Relaxed structures: amorphous Ga24Ge5Sb5Se66

A learned potential made each cell by melting and quenching, and DFT then relaxed it at 0 K.

A cell of the glass, with its volume free (Ga23Ge5Sb5Se64), relaxed in r2SCAN+rVV10:
97
Lattice="13.915 0 0 0 13.915 0 0 0 13.915" pbc="T T T"
Ga 11.267 7.519 0.012
Se 9.181 6.399 0.148
Ga 5.501 6.819 0.138
Ga 8.945 12.439 0.17
Se 12.937 5.765 0.637
Se 9.954 3.105 0.815
Se 3.083 6.706 0.791
Se 11.146 12.943 0.999
Se 11.207 9.641 1.09
Ga 11.621 1.387 1.206
Se 2.192 10.436 1.228
Se 6.728 5.211 1.478
Se 4.592 2.011 1.617
Se 5.593 12.198 1.757
Se 1.602 0.03 1.887
Ga 6.516 0.661 1.89
Se 7.779 11.116 1.936
Ge 2.94 8.55 2.356
Se 5.001 4.101 2.647
Ga 1.414 11.868 2.986
Se 1.198 3.815 3.104
Ga 13.09 5.291 3.076
Se 5.092 8.865 3.333
Se 8.294 0.914 3.383
Ga 0.562 1.447 3.431
Ga 11.758 12.796 3.384
Se 13.559 7.617 3.475
Se 12.06 1.275 3.625
Se 13.224 11.015 3.733
Ga 4.868 11.17 3.946
Se 10.992 4.548 4.046
Ga 8.153 12.543 3.957
Se 1.831 7.728 4.292
Se 8.132 8.118 4.275
Se 10.474 8.155 4.557
Se 4.97 1.206 4.877
Se 2.779 11.686 5.043
Se 10.193 12.366 5.204
Sb 5.541 5.446 5.423
Ga 1.544 3.673 5.528
Se 6.528 11.766 5.578
Se 7.567 3.73 5.665
Ga 3.12 0.087 5.82
Se 0.997 1.271 5.865
Ge 10.648 10.061 5.919
Ge 11.608 4.371 6.346
Se 13.827 5.234 6.437
Sb 7.015 9.105 6.452
Se 12.917 10.368 6.54
Se 3.528 4.381 6.729
Sb 5.522 1.954 7.286
Se 11.339 2.247 7.418
Se 8.029 0.688 7.561
Ge 8.208 4.863 7.686
Se 10.318 5.919 7.697
Se 9.124 9.803 7.72
Se 6.394 6.355 7.85
Se 3.95 13.849 8.096
Se 0.846 8.29 8.486
Se 1.098 12.282 8.677
Se 11.134 12.556 8.721
Se 12.64 9.39 8.838
Se 0.577 6.116 9.107
Se 8.07 2.955 9.412
Se 7.401 13.352 9.479
Ga 1.976 0.398 9.609
Ga 10.593 2.8 9.647
Se 0.51 2.254 9.73
Se 6.046 9.77 9.689
Sb 3.476 10.377 9.756
Se 4.143 3.291 9.93
Ga 13.087 11.693 9.92
Se 8.49 7.295 10.24
Ge 9.577 12.954 10.4
Ga 1.989 3.621 11.01
Se 11.394 4.64 11.078
Se 4.643 12.194 11.209
Se 10.633 1.013 11.405
Ga 6.526 8.154 11.38
Se 1.03 5.826 11.527
Se 7.661 3.851 11.749
Se 5.011 6.206 11.658
Se 11.981 8.142 11.71
Ga 9.292 5.777 11.822
Se 2.238 9.459 11.842
Se 2.928 13.754 11.854
Se 9.296 11.176 12.027
Sb 4.581 2.03 12.121
Ga 2.927 7.266 12.217
Se 13.227 11.995 12.219
Ga 8.93 2.067 12.835
Ga 11.743 10.244 12.753
Se 2.669 3.207 13.276
Se 7.404 0.272 13.446
Ga 11.959 3.886 13.4
Se 6.344 8.983 13.596
Se 13.377 2.02 13.693

A cell of the glass, with its volume free (Ga25Ge5Sb5Se68), relaxed in r2SCAN+rVV10:
103
Lattice="14.1825 0 0 0 14.1825 0 0 0 14.1825" pbc="T T T"
Se 0.307 13.865 0.052
Se 2.643 5.813 0.302
Se 6.419 3.07 0.396
Se 6.539 0.707 0.525
Se 1.104 9.503 0.545
Ga 2.547 0.409 0.736
Se 12.99 6.595 0.87
Se 10.608 0.384 1.023
Se 14.17 3.009 1.28
Ga 12.621 13.385 1.531
Se 7.509 6.591 1.571
Ge 8.888 8.421 1.641
Se 12.164 11.004 1.592
Se 4.681 9.146 1.655
Se 10.257 3.976 2.019
Ga 0.862 6.064 2.044
Se 8.113 10.628 2.027
Ga 3.823 11.293 2.076
Ga 5.46 0.561 2.644
Ge 10.357 1.817 2.897
Se 3.102 1.167 2.966
Se 0.932 3.994 3.22
Se 10.667 7.877 3.227
Se 1.304 7.935 3.44
Se 1.825 11.587 3.386
Se 4.825 5.828 3.62
Ga 3.779 8.12 3.581
Se 5.444 12.552 3.642
Se 6.634 2.475 3.777
Ga 12.145 11.274 3.929
Se 13.357 13.616 3.885
Ga 10.254 5.408 3.979
Ga 7.072 6.706 3.967
Se 8.583 1.211 4.449
Se 12.201 1.465 4.419
Ga 3.163 13.251 4.374
Se 7.105 8.953 4.84
Se 12.368 5.156 5.041
Ga 9.421 8.967 5.011
Se 10.119 11.403 5.208
Se 8.382 5.297 5.388
Se 5.201 2.5 5.638
Ga 1.88 7.304 5.75
Se 13.722 10.201 5.709
Ga 4.425 4.9 5.823
Se 3.692 8.822 5.849
Se 2.052 4.971 6.052
Se 2.899 13.936 6.638
Ga 12.138 6.605 6.845
Se 0.078 2.653 6.954
Se 14.102 8.178 7.01
Ga 11.561 10.505 6.994
Se 10.427 8.344 7.167
Se 11.033 0.118 7.308
Sb 13.914 0.202 7.526
Se 10.419 2.317 7.586
Se 5.756 5.589 7.701
Se 5.617 11.188 7.656
Se 7.377 0.252 7.966
Ga 3.465 12.286 8.321
Ga 12.51 3.062 8.508
Se 12.821 11.637 8.642
Se 5.696 9.18 8.897
Se 1.967 10.52 8.868
Sb 4.617 1.59 8.96
Se 12.371 5.5 9.037
Se 9.254 11.363 8.978
Se 2.412 6.933 9.217
Ga 7.114 12.437 9.216
Ge 4.168 5.342 9.437
Se 8.398 3.953 9.479
Se 2.81 3.415 9.564
Ga 8.098 1.59 9.823
Ge 3.478 8.982 9.816
Se 8.366 7.301 9.909
Sb 11.224 13.355 9.912
Se 13.307 1.022 9.953
Se 3.559 13.76 10.197
Ga 10.588 6.645 10.488
Ga 9.158 9.473 10.502
Se 11.524 8.913 10.643
Se 6.018 1.774 11.201
Ga 6.854 4.077 11.263
Se 9.687 0.652 11.358
Se 6.268 12.209 11.442
Se 5.249 5.793 11.5
Se 0.176 7.438 11.638
Se 14.106 11.245 11.671
Se 0.123 3.778 11.945
Se 3.834 9.119 12.153
Se 7.572 10.384 12.273
Se 12.064 12.324 12.276
Se 10.72 5.47 12.526
Ga 13.077 5.583 12.867
Ga 2.067 7.852 13.122
Sb 13.026 9.051 13.211
Se 8.239 3.571 13.254
Se 3.256 2.135 13.396
Se 9.885 8.665 13.695
Ga 1.341 11.696 13.685
Ge 1.537 3.664 13.784
Sb 9.475 11.237 14.064
Se 3.641 12.515 14.088

A cell of the glass, with its volume free (Ga23Ge5Sb5Se64), relaxed in r2SCAN+rVV10:
97
Lattice="13.8851 0 0 0 13.8851 0 0 0 13.8851" pbc="T T T"
Se 6.983 6.604 0.475
Se 8.632 10.205 0.469
Se 10.275 11.976 0.478
Se 0.419 0.064 0.621
Ge 13.293 2.17 0.667
Se 7.911 2.893 0.919
Se 11.823 8.227 0.879
Se 6.606 11.208 1.066
Sb 11.65 5.566 1.334
Ga 5.5 2.972 1.463
Se 3.282 12.027 1.501
Se 4.47 5.113 1.68
Se 1.852 8.018 1.966
Sb 2.544 0.675 2.103
Se 2.342 4.072 2.173
Ge 13.616 8.885 2.427
Se 9.469 6.069 2.612
Se 13.506 11.189 2.838
Se 13.259 2.757 2.992
Ga 8.581 3.891 3.021
Se 5.544 1.29 3.179
Sb 11.4 0.869 3.323
Ga 1.562 6.016 3.309
Ga 6.274 10.439 3.364
Se 5.226 8.292 3.459
Sb 2.095 11.469 3.718
Se 13.039 5.815 3.831
Se 8.709 10.578 4.118
Se 8.792 12.99 4.111
Se 12.795 8.079 4.437
Se 9.641 2.324 4.518
Se 1.567 13.812 4.496
Se 6.816 4.645 4.623
Se 5.06 12.099 4.624
Ga 5.524 2.518 5.198
Ga 3.782 8.393 5.328
Se 2.67 6.124 5.508
Se 12.424 0.144 5.641
Se 10.062 6.982 5.727
Se 1.883 9.853 5.676
Se 3.33 2.541 6.08
Ga 8.471 5.268 6.303
Ga 8.476 13.58 6.415
Ga 8.735 9.944 6.499
Se 12.782 4.128 6.786
Se 7.365 8.001 6.796
Ga 5.388 11.284 6.787
Se 6.87 1.443 7.08
Ga 0.712 5.819 7.086
Se 10.712 0.666 7.256
Se 5.142 8.918 7.391
Se 10.946 10.133 7.357
Ge 11.385 7.83 7.608
Se 13.785 7.96 7.626
Se 7.612 11.726 7.707
Se 5.357 5.368 7.825
Se 8.951 3.846 8.031
Ga 3.669 3.74 8.067
Se 3.856 12.664 8.106
Se 0.751 0.715 8.513
Ga 11.083 4.674 8.574
Ga 5.352 0.556 8.75
Ga 13.825 2.943 8.687
Sb 12.622 13.025 8.798
Se 1.616 4.693 9.081
Se 0.594 10.658 9.521
Se 10.878 6.796 9.632
Se 2.712 9.589 9.839
Se 3.9 2.139 9.88
Ga 6.02 5.655 10.036
Se 11.773 2.848 10.062
Se 9.601 12.132 10.179
Se 8.835 0.404 10.31
Ga 3.956 11.654 10.357
Se 6.909 7.755 10.689
Se 6.467 13.798 10.967
Se 6.271 11.464 11.103
Se 7.23 3.752 11.198
Se 11.278 9.591 11.271
Se 12.725 13.412 11.531
Se 4.046 5.537 11.623
Ga 0.817 11.942 11.559
Se 0.558 7.033 11.731
Ga 4.932 3.243 11.857
Se 2.853 13.053 11.886
Ge 10.977 11.758 12.113
Ga 2.179 8.694 12.17
Ga 11.796 3.639 12.352
Se 10.329 5.557 12.631
Ge 5.58 7.223 12.582
Ga 13.023 8.683 12.617
Se 0.146 3.958 13.197
Ga 8.118 4.785 13.274
Se 4.236 8.992 13.318
Se 0.762 10.344 13.364
Se 4.473 1.732 13.572
Se 11.041 1.898 13.855

A cell of the glass, with its volume free (Ga25Ge5Sb5Se68), relaxed in r2SCAN+rVV10:
103
Lattice="14.2655 0 0 0 14.2655 0 0 0 14.2655" pbc="T T T"
Se 8.577 5.909 0.025
Se 2.532 11.623 0.03
Se 11.333 9.451 0.194
Ga 0.593 4.861 0.609
Sb 7.711 3.472 0.705
Se 1.599 7.049 0.691
Ge 8.123 13.827 0.787
Se 2.667 0.867 0.922
Se 4.882 8.313 0.881
Se 12.937 1.219 1.07
Se 12.495 5.275 1.415
Ga 9.623 10.497 1.431
Ga 3.703 10.265 1.601
Se 6.296 0.836 1.721
Ge 6.684 9.548 1.712
Se 13.398 12.185 1.74
Ga 11.793 3.032 2.048
Sb 13.105 9.56 2.034
Ga 0.768 1.464 2.183
Se 9.479 12.697 2.336
Se 9.493 2.572 2.475
Se 6.218 4.567 2.545
Se 1.479 3.782 2.63
Se 5.711 11.601 2.601
Se 8.542 8.835 2.909
Ga 1.784 7.431 3.022
Se 2.147 9.847 3.4
Ga 13.824 5.022 3.495
Ge 13.198 12.796 4.006
Ga 6.103 1.226 4.097
Se 3.914 6.381 4.075
Se 11.562 9.916 4.123
Se 0.762 0.121 4.328
Se 3.779 1.183 4.387
Se 9.636 5.947 4.352
Se 12.388 3.344 4.491
Se 6.662 3.58 4.627
Se 0.018 7.027 4.57
Se 5.456 8.11 4.616
Ga 6.332 11.797 5.028
Se 11.438 14.016 5.043
Sb 9.36 3.573 5.191
Ga 3.613 9.429 5.331
Se 13.435 10.76 5.264
Ga 13.215 1.298 5.491
Se 7.274 14.034 5.704
Se 8.071 10.349 5.792
Se 4.024 11.765 5.9
Se 1.837 4.155 6.047
Ga 3.183 2.133 6.479
Ga 3.262 6.1 6.456
Sb 8.243 6.711 6.487
Se 2.241 8.292 6.968
Se 10.388 8.215 7.267
Se 12.24 4.922 7.504
Se 8.662 4.481 7.647
Se 1.756 0.677 7.794
Se 13.927 1.776 7.806
Se 5.254 2.734 7.767
Ga 6.347 0.493 7.905
Ga 0.196 4.289 7.9
Se 8.347 11.438 7.924
Se 4.963 6.105 8.098
Se 9.932 0.694 8.248
Ge 4.007 11.473 8.321
Se 12.574 12.083 8.42
Ga 11.841 6.889 8.736
Se 13.661 8.493 8.715
Se 1.723 11.407 8.777
Ga 3.826 8.036 8.891
Ga 9.2 9.468 8.998
Se 4.417 13.693 9.007
Se 5.415 9.844 9.145
Se 8.022 0.518 9.603
Se 1.493 5.096 9.645
Se 8.126 7.381 9.64
Ga 11.355 13.6 9.719
Se 4.018 2.676 9.798
Ga 12.842 10.41 10.066
Ga 0.475 7.089 10.402
Se 7.839 3.805 11.016
Se 2.598 8.129 11.037
Se 10.543 9.927 11.012
Ga 1.888 10.479 10.988
Se 11.092 6.87 11.061
Se 9.838 12.278 11.234
Se 1.647 0.352 11.371
Se 12.294 0.799 11.376
Se 6.565 7.602 11.394
Ga 5.681 2.927 11.554
Ga 3.855 13.829 11.569
Se 14.072 10.73 12.083
Se 13.147 6.97 12.224
Se 3.82 11.385 12.3
Se 5.693 0.683 12.511
Ge 7.126 5.531 12.474
Se 0.656 3.761 12.804
Sb 11.391 13.491 13.177
Ga 1.629 1.713 13.29
Se 5.105 4.554 13.308
Se 9.412 0.877 13.511
Se 6.904 12.413 13.502
Se 7.844 10.284 13.94

A cell of the glass, with its volume free (Ga23Ge5Sb5Se64), relaxed in r2SCAN+rVV10:
97
Lattice="14.0576 0 0 0 14.0576 0 0 0 14.0576" pbc="T T T"
Se 13.115 7.363 0.092
Se 5.45 9.773 0.053
Se 7.49 12.821 0.316
Ga 1.798 3.32 0.506
Ga 8.835 5.494 0.511
Se 6.574 6.243 0.474
Se 12.129 2.298 0.633
Se 8.12 3.191 0.807
Se 1.216 1.011 1.043
Ge 7.187 8.384 1.057
Ga 3.373 13.869 1.174
Se 12.564 11.14 1.426
Se 5.113 1.391 1.473
Se 11.083 0.467 1.685
Se 10.418 6.587 1.906
Se 2.807 4.579 2.35
Se 10.612 10.321 2.493
Se 3.284 11.96 2.513
Ga 4.197 2.726 3.22
Ga 7.886 3.183 3.278
Se 7.409 8.876 3.335
Ga 0.599 1.52 3.416
Se 13.351 3.513 3.393
Se 1.686 8.678 3.411
Se 14.037 7.084 3.661
Ga 9.129 7.249 3.797
Se 8.534 0.998 3.932
Se 13.86 13.377 4.039
Se 5.868 4.061 4.206
Ga 2.23 13.08 4.281
Se 9.424 4.854 4.377
Sb 1.163 4.891 4.458
Se 2.673 1.469 4.748
Ga 11.121 10.47 4.832
Se 6.444 12.284 5.094
Sb 6.544 0.76 5.5
Ga 1.41 9.809 5.479
Se 5.071 8.344 5.603
Se 9.779 8.582 5.8
Se 10.436 12.574 5.772
Se 13.171 10.303 6.154
Se 3.448 6.719 6.277
Se 2.497 11.799 6.327
Se 8.55 4.074 6.461
Se 12.272 1.953 6.567
Sb 12.758 13.038 6.703
Ga 4.966 11.693 6.827
Se 12.332 5.552 6.968
Ga 10.755 3.769 7.198
Se 1.681 7.983 7.246
Se 5.612 9.489 7.552
Se 7.864 0.692 7.833
Sb 11.34 7.732 7.885
Se 4.598 2.666 7.975
Ga 13.787 2.442 8.32
Se 1.181 4.379 8.293
Se 4.675 6.443 8.842
Se 0.986 0.462 8.909
Ge 5.791 0.795 8.87
Se 4.548 12.888 8.924
Se 9.213 7.206 9.224
Se 11.225 13.017 9.292
Se 10.121 3.165 9.508
Ge 2.947 3.421 9.522
Ga 2.842 7.842 9.462
Se 0.649 11.134 9.495
Se 12.326 2.949 10.42
Ga 9.237 5.275 10.599
Se 0.762 7.458 10.716
Ga 12.774 11.767 10.694
Se 1.752 1.7 10.785
Se 6.16 7.049 10.778
Se 3.802 9.659 10.752
Ga 11.694 0.63 10.944
Se 7.093 11.457 10.961
Se 6.912 4.84 11.125
Se 6.181 1.37 11.212
Ga 1.379 9.806 11.281
Se 3.558 4.703 11.408
Se 11.682 9.929 11.773
Ga 3.853 1.173 11.971
Se 9.615 0.841 12.177
Ga 6.239 13.224 12.345
Ga 4.528 8.076 12.487
Se 13.166 13.509 12.476
Se 10.451 5.111 12.695
Se 3.774 13.041 12.868
Ga 1.007 6.55 12.996
Ge 7.507 10.779 13.148
Se 0.207 4.263 13.155
Se 4.002 3.182 13.332
Ga 10.146 2.785 13.548
Se 1.21 10.542 13.506
Se 9.023 9.079 13.725
Ge 13.108 9.616 13.657
Sb 10.857 12.862 13.762
Se 3.158 6.924 13.983

A cell of the glass, with its volume free (Ga25Ge5Sb5Se68), relaxed in r2SCAN+rVV10:
103
Lattice="14.2784 0 0 0 14.2784 0 0 0 14.2784" pbc="T T T"
Se 7.483 1.312 0.136
Se 7.251 5.822 0.596
Se 3.635 10.552 0.573
Ga 0.22 3.988 0.703
Ga 5.163 4.635 0.68
Se 13.932 8.856 0.694
Se 12.208 12.411 0.677
Ga 7.059 13.374 0.874
Ge 3.399 12.839 1.203
Ga 10.275 11.023 1.297
Se 3.441 6.215 1.371
Se 10.958 1.889 1.627
Se 2.118 2.917 1.72
Se 13.031 5.158 2.104
Se 1.301 13.163 2.282
Sb 8.144 3.341 2.413
Se 8.808 12.578 2.373
Se 5.467 2.953 2.514
Se 7.243 9.293 2.541
Ga 5.121 10.406 2.507
Ga 6.758 6.983 2.613
Se 5.373 12.93 2.658
Sb 13.6 10.073 2.897
Ga 10.059 0.262 3.133
Ga 12.346 3.149 3.114
Se 10.958 9.494 3.109
Ga 1.351 1.119 3.263
Se 4.427 6.632 3.463
Se 8.334 1.466 4.326
Se 7.726 5.353 4.326
Se 0.235 8.044 4.257
Se 3.677 9.699 4.343
Ga 5.429 4.484 4.383
Se 13.655 1.706 4.476
Se 11.613 13.226 4.541
Se 3.183 1.068 4.792
Se 10.808 6.635 4.936
Ga 10.579 11.071 4.949
Se 2.884 11.784 5.013
Se 11.32 4.273 5.311
Se 1.488 4.817 5.263
Se 8.321 11.347 5.642
Ge 12.815 7.84 5.849
Ge 2.749 2.948 6.136
Se 0.129 13.321 6.507
Se 4.892 3.875 6.6
Sb 13.7 4.184 6.683
Se 7.241 7.828 6.735
Se 11.99 9.958 6.715
Sb 9.725 14.114 6.652
Se 5.5 13.731 6.856
Ga 9.497 6.878 7.087
Se 3.918 11.971 7.157
Se 11.523 1.671 7.32
Ga 8.206 10.01 7.55
Se 13.365 6.605 7.73
Ge 12.757 14.04 8.024
Se 1.519 2.341 8.132
Se 9.705 4.833 8.244
Se 10.959 12.453 8.239
Ga 1.809 13.009 8.176
Se 10.277 8.853 8.443
Se 8.347 0.926 8.816
Ga 6.498 7.306 8.984
Se 4.446 8.575 8.978
Se 0.852 10.971 9.139
Ga 6.417 13.704 9.053
Se 2.758 0.663 9.2
Se 7.323 11.269 9.465
Se 2.705 5.192 9.7
Se 6.283 5.151 9.978
Se 13.33 0.157 10.241
Se 13.106 4.221 10.218
Ge 8.648 5.503 10.249
Se 8.566 7.945 10.356
Ga 5.375 10.213 10.535
Ga 3.224 7.257 10.694
Se 5.533 0.784 10.798
Ga 13.723 12.171 10.762
Se 9.393 0.647 10.931
Se 4.004 12.054 10.881
Ga 1.044 4.36 11.161
Ga 2.106 10.718 11.259
Se 12.282 10.339 11.466
Se 1.781 8.533 12.043
Sb 9.733 11.49 12.038
Se 9.243 4.156 12.119
Ga 7.341 0.301 12.224
Se 1.145 2.02 12.194
Se 5.075 6.963 12.355
Ga 12.688 4.493 12.5
Se 6.013 9.026 12.612
Se 0.869 12.228 12.785
Se 4.517 3.644 12.927
Se 7.113 12.247 13.025
Se 0.533 5.634 13.228
Se 10.976 13.458 13.228
Se 10.717 5.324 13.511
Se 13.462 2.216 13.568
Ga 13.424 10.713 13.568
Se 3.909 14.179 13.648
Se 9.669 9.615 13.819
Ga 2.999 2.089 13.885
